Relaxed structures: InAs0.8125Sb0.1875/In0.6875Al0.3125As on In0.8125Al0.1875As(001)

Each layer is strained to the substrate's lattice, and an alloy is one quasirandom cell.

Bulk InAs0.8125Sb0.1875, strained in its (001) plane (InAs0.8125Sb0.1875), relaxed in r2SCAN+rVV10:
{"group": "Pmm2", "cell": {"a": 8.495, "b": 8.495, "c": 12.692}, "sites": [["As", "1a", 0, 0, 0.4377], ["As", "1a", 0, 0, 0.9371], ["As", "1b", 0, 0.5, 0.4375], ["As", "1b", 0, 0.5, 0.937], ["As", "1c", 0.5, 0, 0.4377], ["As", "4i", 0.2427, 0.2472, 0.1896], ["As", "4i", 0.2443, 0.2484, 0.6853], ["In", "2e", 0.2384, 0, 0.8079], ["In", "2e", 0.2481, 0, 0.3152], ["In", "2f", 0.238, 0.5, 0.3079], ["In", "2f", 0.2401, 0.5, 0.8065], ["In", "2g", 0, 0.2485, 0.0596], ["In", "2g", 0, 0.2499, 0.5585], ["In", "2h", 0.5, 0.2401, 0.5684], ["In", "2h", 0.5, 0.2499, 0.0763], ["Sb", "1c", 0.5, 0, 0.9378], ["Sb", "1d", 0.5, 0.5, 0.4371], ["Sb", "1d", 0.5, 0.5, 0.938]]}

A superlattice of the two layers (6 Al, 44 As, 42 In and 4 Sb atoms), relaxed in r2SCAN:
96
Lattice="8.4952 0 0 0 8.4952 0 0 0 36.7023" pbc="T T T"
In 0.005 4.212 0.804
In 0.006 0.034 0.861
In 4.242 0.006 0.901
In 4.242 4.24 0.884
As 2.109 0.031 2.423
As 6.387 0.029 2.41
As 2.098 4.214 2.395
As 6.397 4.216 2.384
In 2.045 6.364 3.893
In 6.45 6.364 3.886
In 2.132 2.129 4.003
In 6.364 2.129 3.992
As 8.492 2.124 5.521
As 8.493 6.369 5.508
As 4.251 2.125 5.57
Sb 4.25 6.367 5.552
In 8.494 4.248 7.051
In 8.494 8.493 7.052
In 4.249 0.08 7.211
In 4.249 4.165 7.212
As 2.066 0.01 8.674
As 6.43 0.01 8.676
As 2.066 4.234 8.668
As 6.43 4.234 8.67
In 2.023 2.126 10.223
In 6.474 2.126 10.224
In 2.035 6.365 10.207
In 6.46 6.365 10.208
As 0.001 2.135 11.863
Sb 4.248 2.125 11.863
As 0 6.353 11.864
Sb 4.248 6.359 11.866
In 0 0.008 13.385
In 0 4.23 13.44
In 4.249 4.242 13.628
In 4.249 8.489 13.607
As 2.057 0.011 15.025
As 6.44 0.012 15.029
As 2.074 4.218 15.081
As 6.423 4.218 15.084
In 2.114 2.088 16.634
In 6.383 2.088 16.642
In 2.033 6.384 16.556
In 6.463 6.384 16.56
As 4.245 2.008 18.201
As 0.005 2.107 18.178
As 0.003 6.384 18.19
Sb 4.246 6.473 18.212
In 0.005 0.008 19.745
In 0.007 4.24 19.688
In 4.243 4.153 19.714
Al 4.244 0.108 19.764
As 2.233 0.034 21.201
As 6.264 0.044 21.183
As 2.119 4.231 21.235
As 6.378 4.22 21.215
In 2.175 6.376 22.737
In 6.324 6.376 22.689
In 2.147 2.133 22.795
In 6.35 2.134 22.79
As 8.475 6.386 24.186
As 8.493 2.122 24.291
As 4.274 6.272 24.32
As 4.251 2.234 24.378
Al 4.267 4.275 25.775
In 8.468 4.289 25.775
In 4.271 8.479 25.763
In 8.466 8.465 25.769
As 2.233 4.359 27.178
As 2.123 8.393 27.246
As 6.366 0.001 27.342
As 6.255 4.257 27.273
In 2.162 2.138 28.618
Al 6.334 2.132 28.624
Al 2.16 6.369 28.618
Al 6.336 6.37 28.623
As 0 6.348 29.87
As 8.393 2.15 29.964
As 4.249 6.467 29.994
As 4.352 2.034 30.09
In 8.475 8.47 31.436
In 4.268 4.278 31.486
In 8.473 4.276 31.487
Al 4.267 8.472 31.468
As 2.219 8.486 32.86
As 6.274 8.464 32.907
As 2.124 4.255 32.984
As 6.369 4.274 33.034
In 2.155 2.09 34.456
In 6.339 2.089 34.47
In 2.142 6.403 34.484
In 6.354 6.405 34.541
As 0.004 2.095 35.956
As 4.242 2.113 36.043
As 0.015 6.398 36.033
As 4.231 6.38 36.071
